Relaxed structures from a DFT study of Si substituting for Al at the metastable form of the coincidence interface of IrAl(110) with O-terminated α-quartz SiO2(0001)

They can include metastable forms and reference structures, such as a clean host or a free molecule. Learned potentials proposed many of the starting structures, and made any amorphous part.

A slab (Al62Ir63O72Si31), relaxed in r2SCAN with the first 38 atoms held:
228
Lattice="0 8.4671 0 -14.9678 0 0 0 0 36.99" pbc="T T F"
Si -12.256 1.557 15.006
Si -9.775 5.786 15.06
Si -14.774 5.717 15.226
Si -7.332 1.705 15.258
Si -2.222 1.683 15.301
Si -4.748 5.97 15.283
O -13.635 0.93 15.491
O -1.036 4.882 15.821
O -11.019 5.281 15.92
O -5.954 1.797 16.132
O -8.52 5.962 16.1
O -3.39 6.124 16.163
O -8.517 1.455 16.341
O -11.308 1.643 16.339
O -3.344 1.231 16.429
O -0.981 1.627 16.401
O -5.862 5.511 16.428
O -13.757 5.891 16.5
Al -14.227 0.885 17.113
Al -2.142 5.131 17.144
Al -4.931 0.855 17.307
Al -7.631 5.021 17.32
Al -10.831 0.613 17.726
Al -10.921 5.033 17.654
Al -1.972 0.691 17.846
Al -7.91 0.736 17.88
Al -13.835 4.81 17.919
Ir -12.252 2.88 18.032
Al -4.904 4.964 17.968
Ir -9.26 7.102 18.038
Ir -6.34 2.924 18.108
Ir -0.523 2.973 18.095
Ir -9.247 3.054 18.079
Ir -3.344 3.057 18.126
Ir -12.515 7.248 18.087
Ir -3.443 7.165 18.106
Ir -0.326 7.245 18.101
Ir -6.288 7.28 18.102
O -8.823 2.95 6.504
O -11.387 7.231 6.531
O -6.106 7.226 6.499
O -13.977 2.889 6.636
O -3.596 3.047 6.622
O -1.383 7.298 6.611
O -4.638 2.222 7.539
O -7.113 6.477 7.518
O -9.698 2.212 7.644
O -12.209 6.387 7.637
O -2.295 6.425 7.617
O -14.846 2.106 7.748
Si -8.727 3.459 8.036
Si -6.166 7.69 8.046
Si -11.3 7.659 8.088
Si -13.897 3.356 8.183
Si -3.75 3.42 8.187
Si -1.383 7.644 8.19
O -6.805 0.609 8.496
O -9.347 4.842 8.513
O -12.011 0.501 8.649
O -14.557 4.714 8.689
O -4.457 4.76 8.682
O -2.088 0.48 8.778
O -7.454 3.124 8.971
O -9.989 7.356 8.983
O -12.62 3.028 9.11
O -4.999 7.319 9.097
O -0.144 7.264 9.147
O -2.618 3.024 9.268
Si -6.959 1.733 9.635
Si -9.463 5.976 9.65
Si -12.068 1.655 9.771
Si -14.558 5.888 9.794
Si -4.507 5.937 9.777
Si -2.11 1.625 9.906
O -10.6 1.927 10.385
O -5.554 2 10.396
O -13.073 6.157 10.359
O -8.029 6.234 10.359
O -3.049 6.177 10.434
O -0.648 1.853 10.546
O -8.05 1.225 10.709
O -10.533 5.475 10.753
O -13.089 1.184 10.94
O -0.582 5.445 11.006
O -5.545 5.53 10.95
O -3.144 1.176 11.077
Si -9.481 1.392 11.426
Si -11.973 5.679 11.448
Si -7.04 5.706 11.528
Si -4.627 1.5 11.627
Si -2.048 5.721 11.622
Si -14.511 1.447 11.658
O -9.898 8.419 12.017
O -12.426 4.275 12.091
O -7.536 4.279 12.093
O -5.269 0.193 12.316
O -0.003 0.115 12.444
O -2.608 4.391 12.351
O -9.35 2.458 12.63
O -11.879 6.807 12.598
O -14.395 2.661 12.716
O -1.992 6.896 12.725
O -4.541 2.655 12.756
O -7.023 6.767 12.755
Si -10.856 7.894 13.213
Si -13.337 3.734 13.309
Si -8.474 3.653 13.252
Si -6.181 7.952 13.444
Si -3.583 3.742 13.455
Si -1.024 7.924 13.504
O -11.644 0.685 13.803
O -9.443 4.781 13.839
O -14.133 4.963 13.962
O -7.19 0.517 14.161
O -1.985 0.582 14.169
O -4.539 4.838 14.159
O -12.413 3.055 14.428
O -9.993 7.244 14.397
O -7.551 3.093 14.462
O -2.67 3.042 14.6
O -5.191 7.349 14.589
O -0.249 7.175 14.692
Ir -9.374 0.67 20.045
Al -13.835 2.769 19.977
Al -10.837 2.796 20.02
Ir -12.359 4.907 20.046
Al -10.863 7.022 19.958
Al -1.871 7.024 20.029
Ir -12.338 0.679 20.075
Ir -6.378 0.694 20.11
Ir -3.385 0.686 20.086
Ir -0.398 0.717 20.094
Al -7.859 2.808 20.062
Al -4.868 2.785 20.082
Al -1.897 2.817 20.117
Ir -9.376 4.924 20.072
Ir -6.381 4.921 20.092
Ir -3.369 4.941 20.134
Ir -0.376 4.912 20.078
Al -13.87 7.046 20.098
Al -7.86 7.016 20.054
Al -4.876 7.048 20.111
Al -13.84 0.695 22.134
Al -10.876 0.684 22.128
Al -7.878 0.686 22.141
Al -1.889 0.693 22.142
Al -13.861 4.914 22.12
Al -10.852 4.92 22.117
Al -7.89 4.924 22.14
Al -4.877 0.689 22.167
Ir -12.357 2.805 22.169
Ir -9.37 2.786 22.174
Ir -6.375 2.803 22.206
Ir -3.389 2.803 22.215
Ir -0.374 2.795 22.202
Al -4.882 4.925 22.151
Al -1.866 4.924 22.164
Ir -12.35 7.017 22.169
Ir -9.378 7.043 22.174
Ir -6.383 7.03 22.201
Ir -3.37 7.036 22.214
Ir -0.391 7.046 22.188
Ir -12.351 4.905 24.249
Ir -12.352 0.678 24.261
Ir -9.374 0.68 24.273
Ir -6.385 0.674 24.278
Ir -3.379 0.679 24.289
Ir -0.377 0.677 24.277
Al -13.848 2.796 24.308
Al -10.862 2.792 24.293
Al -7.872 2.797 24.279
Al -4.88 2.797 24.338
Al -1.878 2.797 24.302
Ir -9.374 4.915 24.257
Ir -6.383 4.919 24.277
Ir -3.38 4.911 24.281
Ir -0.374 4.915 24.273
Al -13.849 7.032 24.265
Al -10.864 7.038 24.291
Al -7.895 7.039 24.298
Al -4.88 7.035 24.296
Al -1.867 7.033 24.32
Ir -12.379 7.047 26.347
Al -13.849 0.695 26.401
Al -7.874 0.684 26.433
Al -4.928 0.698 26.403
Al -1.849 0.676 26.39
Ir -12.339 2.774 26.37
Ir -9.331 2.797 26.36
Ir -6.407 2.804 26.388
Ir -3.358 2.791 26.416
Ir -0.402 2.816 26.399
Al -13.812 4.903 26.384
Al -10.873 4.917 26.382
Al -7.889 4.934 26.391
Al -4.882 4.912 26.385
Al -1.892 4.929 26.389
Ir -6.381 7.045 26.375
Ir -3.393 7.046 26.365
Ir -0.334 7.019 26.387
Ir -9.391 7.057 26.378
Al -10.855 0.69 26.458
Ir -3.414 0.618 28.407
Ir -12.374 4.759 28.444
Ir -0.354 4.95 28.417
Ir -9.364 5.038 28.413
Ir -6.414 4.957 28.41
Ir -3.372 5.007 28.428
Ir -0.394 0.647 28.451
Ir -6.342 0.653 28.544
Ir -12.315 0.834 28.549
Al -1.833 7.04 28.547
Ir -9.405 0.573 28.566
Al -13.958 2.768 28.619
Al -10.669 2.877 28.605
Al -4.884 2.878 28.559
Al -11.061 6.95 28.598
Al -4.91 6.974 28.574
Al -7.849 7.066 28.638
Ir -7.931 2.753 28.827
Ir -1.902 2.793 28.843
Ir -13.748 7.104 28.793
Si -10.869 0.668 30.382
Al -1.993 0.988 30.418
Al -7.909 4.554 30.352
Al -1.899 4.613 30.367
Al -13.772 5.369 30.395
Al -4.823 0.649 30.491
